Relaxed structures from a DFT study of N on O's site next to Ta on Hf's site in HfO2 (P21/c); at a 4-fold site of O

They can include metastable forms, forms that only their symmetry keeps from distorting, and reference structures, such as a clean host or a free molecule. Many lattices were held, and may come from another functional. Learned potentials proposed many of the starting structures, and made any amorphous part.

A supercell with the defect (31 Hf, 1 N, 63 O and 1 Ta atoms), relaxed in r2SCAN:
96
Lattice="1.7293 0 -10.4475 9.3624 0 5.2101 -5.1136 -10.3633 0.0068" pbc="T T T"
O -1.312 -8.643 -9.651
Hf 0.407 -2.374 -9.354
Hf -2.488 -10.148 -8.927
O 4.351 -0.858 -8.658
O -0.775 -6.059 -8.635
O 1.058 -9.028 -7.945
O 1.037 -3.844 -7.933
O 1.552 -1.336 -7.75
O 1.538 -6.516 -7.717
O -1.743 -9.49 -7.034
O 3.356 -4.315 -7.018
Hf 5.077 -5.393 -6.757
Hf 5.089 -0.218 -6.757
Hf -0.03 -5.401 -6.739
Hf 2.185 -7.993 -6.309
Hf 2.168 -2.774 -6.29
Hf 7.301 -2.809 -6.317
O -1.212 -6.92 -6.008
O 3.907 -6.907 -6.039
O 3.931 -1.736 -6.046
O 5.738 -9.1 -5.369
O 0.614 -9.111 -5.33
O 0.62 -3.94 -5.325
O 5.726 -3.918 -5.337
O 1.101 -6.45 -5.102
O 6.225 -6.433 -5.127
O 6.231 -1.255 -5.116
N 1.153 -1.177 -5.075
O -2.209 -8.717 -4.405
O 2.934 -8.644 -4.418
O 2.94 -3.457 -4.404
O 8.046 -3.463 -4.426
Hf 4.656 -7.552 -4.152
Hf 4.651 -2.374 -4.15
Hf -0.457 -7.564 -4.128
Hf -0.424 -2.344 -4.145
Ta -3.379 -10.179 -3.759
Hf 1.765 -10.15 -3.689
Hf 1.756 -4.961 -3.697
Hf 6.869 -4.964 -3.709
O -1.645 -6.075 -3.41
O 3.48 -6.049 -3.428
O 8.588 -0.878 -3.422
O 3.424 -0.832 -3.45
O 0.178 -9.029 -2.72
O 5.306 -9.028 -2.74
O 0.192 -3.831 -2.712
O 5.302 -3.847 -2.731
O 0.676 -6.519 -2.502
O 5.791 -6.52 -2.515
O 0.713 -1.3 -2.492
O 5.748 -1.333 -2.518
O -2.639 -9.526 -1.827
O 2.495 -9.501 -1.794
O 2.497 -4.322 -1.799
O 7.607 -4.325 -1.811
Hf -0.886 -5.397 -1.52
Hf 4.225 -5.394 -1.533
Hf 4.212 -0.209 -1.528
Hf 9.362 -0.224 -1.517
Hf 1.327 -7.993 -1.085
Hf 6.431 -7.987 -1.118
Hf 1.327 -2.807 -1.084
Hf 6.439 -2.809 -1.091
O -2.062 -6.913 -0.811
O 3.049 -6.902 -0.813
O 3.056 -1.732 -0.823
O 8.151 -1.724 -0.829
O -0.25 -9.109 -0.112
O 4.871 -9.055 -0.118
O -0.246 -3.926 -0.103
O 4.861 -3.921 -0.117
O 0.243 -6.434 0.116
O 5.369 -6.426 0.098
O 0.245 -1.255 0.104
O 5.361 -1.253 0.104
O 2.067 -8.634 0.811
O 7.188 -3.468 0.786
O 2.064 -3.447 0.811
Hf -1.32 -7.554 1.09
Hf 3.792 -7.543 1.073
Hf 3.795 -2.374 1.081
Hf 0.897 -10.149 1.525
Hf 0.887 -4.954 1.539
Hf 6.015 -4.955 1.512
O 2.612 -6.036 1.796
O 7.722 -0.878 1.806
O 4.479 -9.082 2.425
O 4.44 -3.85 2.496
O 4.913 -6.54 2.71
O 4.929 -1.336 2.716
O 1.645 -9.49 3.416
O 6.749 -4.321 3.412
Hf 8.47 -0.227 3.686
Hf 5.585 -7.996 4.113
O 7.296 -1.726 4.407

A supercell with the defect (31 Hf, 1 N, 63 O and 1 Ta atoms), relaxed in HSE06:
96
Lattice="1.7293 0 -10.4475 9.3624 0 5.2101 -5.1136 -10.3633 0.0068" pbc="T T T"
O -1.3 -8.661 -9.669
Hf 0.402 -2.374 -9.353
Hf -2.483 -10.148 -8.927
O -0.788 -6.077 -8.615
O 4.341 -0.875 -8.641
O 1.07 -9.031 -7.954
O 1.047 -3.847 -7.941
O 1.526 -6.515 -7.708
O 1.54 -1.334 -7.742
O -1.732 -9.474 -7.052
O 3.367 -4.298 -7.037
Hf 5.072 -5.394 -6.757
Hf 5.086 -0.219 -6.757
Hf -0.035 -5.402 -6.738
Hf 2.19 -7.995 -6.31
Hf 2.173 -2.774 -6.289
Hf 7.306 -2.81 -6.317
O -1.224 -6.904 -5.99
O 3.894 -6.889 -6.019
O 3.922 -1.72 -6.029
O 5.749 -9.099 -5.379
O 0.625 -9.109 -5.339
O 0.631 -3.937 -5.333
O 5.737 -3.915 -5.345
O 1.089 -6.451 -5.093
O 6.212 -6.434 -5.117
O 6.221 -1.256 -5.108
N 1.144 -1.175 -5.067
O -2.201 -8.737 -4.422
O 2.946 -8.663 -4.437
O 2.95 -3.473 -4.423
O 8.058 -3.482 -4.446
Hf 4.651 -7.551 -4.151
Hf 4.647 -2.373 -4.15
Hf -0.461 -7.564 -4.127
Hf -0.426 -2.342 -4.144
Ta -3.378 -10.179 -3.762
Hf 1.771 -10.15 -3.689
Hf 1.76 -4.959 -3.697
Hf 6.873 -4.963 -3.709
O -1.656 -6.092 -3.392
O 3.468 -6.066 -3.409
O 8.575 -0.897 -3.401
O 3.411 -0.845 -3.436
O 0.189 -9.031 -2.729
O 5.318 -9.03 -2.747
O 0.204 -3.832 -2.72
O 5.313 -3.849 -2.739
O 0.664 -6.517 -2.494
O 5.78 -6.519 -2.506
O 0.703 -1.297 -2.484
O 5.735 -1.332 -2.511
O -2.63 -9.51 -1.847
O 2.506 -9.483 -1.812
O 2.509 -4.304 -1.818
O 7.619 -4.308 -1.829
Hf -0.891 -5.398 -1.519
Hf 4.221 -5.394 -1.533
Hf 4.206 -0.209 -1.531
Hf 9.359 -0.226 -1.515
Hf 1.331 -7.994 -1.085
Hf 6.436 -7.988 -1.118
Hf 1.331 -2.808 -1.084
Hf 6.444 -2.809 -1.09
O -2.075 -6.895 -0.79
O 3.037 -6.884 -0.794
O 3.044 -1.714 -0.804
O 8.141 -1.706 -0.809
O -0.239 -9.107 -0.122
O 4.883 -9.053 -0.125
O -0.235 -3.924 -0.111
O 4.873 -3.918 -0.125
O 0.23 -6.436 0.125
O 5.356 -6.427 0.106
O 0.233 -1.257 0.112
O 5.35 -1.254 0.112
O 2.078 -8.652 0.791
O 2.076 -3.465 0.792
O 7.199 -3.484 0.768
Hf -1.325 -7.553 1.091
Hf 3.788 -7.542 1.072
Hf 3.791 -2.374 1.081
Hf 0.902 -10.148 1.524
Hf 0.891 -4.953 1.539
Hf 6.021 -4.953 1.511
O 2.599 -6.055 1.815
O 7.713 -0.894 1.824
O 4.491 -9.086 2.413
O 4.452 -3.853 2.488
O 4.9 -6.541 2.719
O 4.918 -1.335 2.724
O 1.657 -9.472 3.397
O 6.762 -4.303 3.393
Hf 8.466 -0.228 3.686
Hf 5.59 -7.998 4.113
O 7.284 -1.707 4.426

A supercell with the defect (31 Hf, 1 N, 63 O and 1 Ta atoms), relaxed in PBEsol:
96
Lattice="1.7293 0 -10.4475 9.3624 0 5.2101 -5.1136 -10.3633 0.0068" pbc="T T T"
O -1.309 -8.644 -9.653
Hf 0.408 -2.37 -9.354
Hf -2.491 -10.143 -8.928
O 4.349 -0.858 -8.657
O -0.778 -6.058 -8.634
O 1.058 -9.027 -7.944
O 1.036 -3.843 -7.931
O 1.551 -1.336 -7.752
O 1.537 -6.517 -7.719
O -1.741 -9.49 -7.036
O 3.357 -4.316 -7.019
Hf 5.078 -5.398 -6.756
Hf 5.091 -0.224 -6.756
Hf -0.028 -5.406 -6.739
Hf 2.183 -7.998 -6.31
Hf 2.163 -2.778 -6.29
Hf 7.299 -2.814 -6.317
O -1.214 -6.92 -6.007
O 3.905 -6.908 -6.038
O 3.928 -1.736 -6.045
O 5.738 -9.102 -5.366
O 0.614 -9.112 -5.328
O 0.618 -3.942 -5.323
O 5.726 -3.919 -5.335
O 1.101 -6.449 -5.104
O 6.224 -6.433 -5.129
O 6.231 -1.254 -5.119
N 1.156 -1.18 -5.078
O -2.206 -8.716 -4.406
O 2.936 -8.644 -4.419
O 2.94 -3.456 -4.405
O 8.048 -3.463 -4.428
Hf 4.658 -7.547 -4.151
Hf 4.652 -2.369 -4.15
Hf -0.454 -7.559 -4.127
Hf -0.419 -2.338 -4.145
Ta -3.381 -10.173 -3.759
Hf 1.764 -10.146 -3.689
Hf 1.753 -4.956 -3.697
Hf 6.867 -4.959 -3.71
O 3.423 -0.831 -3.451
O -1.646 -6.074 -3.409
O 3.479 -6.048 -3.426
O 8.586 -0.878 -3.42
O 0.179 -9.029 -2.718
O 5.306 -9.027 -2.737
O 0.193 -3.83 -2.71
O 5.302 -3.846 -2.729
O 0.676 -6.52 -2.504
O 5.791 -6.521 -2.516
O 0.713 -1.3 -2.495
O 5.748 -1.334 -2.519
O -2.64 -9.529 -1.832
O 2.498 -9.501 -1.795
O 2.499 -4.322 -1.8
O 7.609 -4.325 -1.813
Hf -0.884 -5.402 -1.52
Hf 4.228 -5.398 -1.532
Hf 4.215 -0.214 -1.529
Hf 9.366 -0.23 -1.516
Hf 1.325 -7.998 -1.085
Hf 6.43 -7.992 -1.117
Hf 1.325 -2.812 -1.084
Hf 6.438 -2.813 -1.091
O -2.064 -6.915 -0.81
O 3.047 -6.903 -0.812
O 3.053 -1.732 -0.822
O 8.15 -1.722 -0.827
O -0.249 -9.111 -0.111
O 4.873 -9.059 -0.113
O -0.246 -3.927 -0.101
O 4.862 -3.922 -0.115
O 0.242 -6.433 0.114
O 5.368 -6.426 0.096
O 0.244 -1.255 0.102
O 5.36 -1.252 0.102
O 2.068 -8.633 0.81
O 7.191 -3.467 0.785
O 2.066 -3.447 0.809
Hf -1.318 -7.549 1.09
Hf 3.793 -7.537 1.074
Hf 3.796 -2.369 1.082
Hf 0.894 -10.144 1.525
Hf 0.884 -4.948 1.539
Hf 6.014 -4.949 1.511
O 2.609 -6.036 1.797
O 7.721 -0.877 1.806
O 4.479 -9.079 2.428
O 4.441 -3.848 2.498
O 4.912 -6.54 2.709
O 4.928 -1.337 2.714
O 1.646 -9.491 3.415
O 6.752 -4.321 3.411
Hf 8.472 -0.231 3.686
Hf 5.582 -8.001 4.112
O 7.294 -1.726 4.408

A supercell with the defect (31 Hf, 1 N, 63 O and 1 Ta atoms), relaxed in RPBE:
96
Lattice="1.7293 0 -10.4475 9.3624 0 5.2101 -5.1136 -10.3633 0.0068" pbc="T T T"
O -1.335 -8.606 -9.619
Hf 0.411 -2.374 -9.356
Hf -2.492 -10.146 -8.927
O -0.752 -6.021 -8.671
O 4.375 -0.822 -8.695
O 1.042 -9.023 -7.935
O 1.021 -3.838 -7.922
O 1.569 -1.339 -7.761
O 1.553 -6.52 -7.727
O -1.764 -9.522 -7.004
O 3.331 -4.351 -6.982
Hf 5.079 -5.392 -6.757
Hf 5.092 -0.218 -6.758
Hf -0.027 -5.401 -6.74
Hf 2.181 -7.993 -6.308
Hf 2.162 -2.772 -6.288
Hf 7.298 -2.809 -6.315
O 3.932 -6.946 -6.077
O 3.95 -1.768 -6.079
O -1.189 -6.952 -6.043
O 5.722 -9.105 -5.358
O 0.599 -9.117 -5.319
O 0.603 -3.945 -5.314
O 5.71 -3.922 -5.326
O 1.117 -6.446 -5.112
O 6.241 -6.429 -5.138
N 1.167 -1.178 -5.088
O 6.245 -1.25 -5.126
O -2.227 -8.684 -4.373
O 2.91 -8.606 -4.381
O 2.917 -3.423 -4.368
O 8.022 -3.425 -4.391
Hf 4.66 -7.552 -4.154
Hf 4.654 -2.374 -4.151
Hf -0.454 -7.564 -4.129
Hf -0.417 -2.343 -4.148
Ta -3.384 -10.18 -3.757
Hf 1.762 -10.15 -3.687
Hf 1.752 -4.962 -3.696
Hf 6.865 -4.964 -3.709
O 3.504 -6.012 -3.463
O 3.443 -0.803 -3.481
O 8.613 -0.84 -3.459
O -1.623 -6.04 -3.444
O 0.163 -9.026 -2.709
O 5.29 -9.024 -2.729
O 0.176 -3.826 -2.702
O 5.286 -3.842 -2.72
O 0.692 -6.524 -2.513
O 5.807 -6.524 -2.526
O 0.729 -1.304 -2.506
O 5.764 -1.336 -2.527
O -2.662 -9.561 -1.796
O 2.472 -9.539 -1.756
O 2.473 -4.361 -1.763
O 7.583 -4.361 -1.777
Hf -0.882 -5.397 -1.522
Hf 4.23 -5.395 -1.534
Hf 4.215 -0.21 -1.529
Hf 9.368 -0.225 -1.518
Hf 1.323 -7.994 -1.083
Hf 6.428 -7.988 -1.115
Hf 1.324 -2.808 -1.083
Hf 6.436 -2.809 -1.089
O 3.079 -1.769 -0.858
O 8.177 -1.761 -0.867
O -2.037 -6.95 -0.847
O 3.073 -6.941 -0.848
O -0.265 -9.114 -0.101
O 4.859 -9.065 -0.105
O -0.261 -3.931 -0.092
O 4.846 -3.928 -0.106
O 0.259 -6.43 0.106
O 5.385 -6.425 0.088
O 0.26 -1.25 0.091
O 5.375 -1.249 0.093
O 2.043 -8.597 0.849
O 2.04 -3.411 0.846
O 7.167 -3.432 0.82
Hf -1.316 -7.553 1.089
Hf 3.794 -7.541 1.074
Hf 3.797 -2.374 1.081
Hf 0.891 -10.148 1.527
Hf 0.882 -4.953 1.542
Hf 6.011 -4.953 1.514
O 2.635 -5.998 1.76
O 7.743 -0.844 1.77
O 4.462 -9.074 2.439
O 4.425 -3.844 2.507
O 4.929 -6.541 2.7
O 4.943 -1.34 2.706
O 6.726 -4.357 3.448
O 1.619 -9.529 3.453
Hf 8.473 -0.226 3.683
Hf 5.581 -7.995 4.113
O 7.32 -1.763 4.37
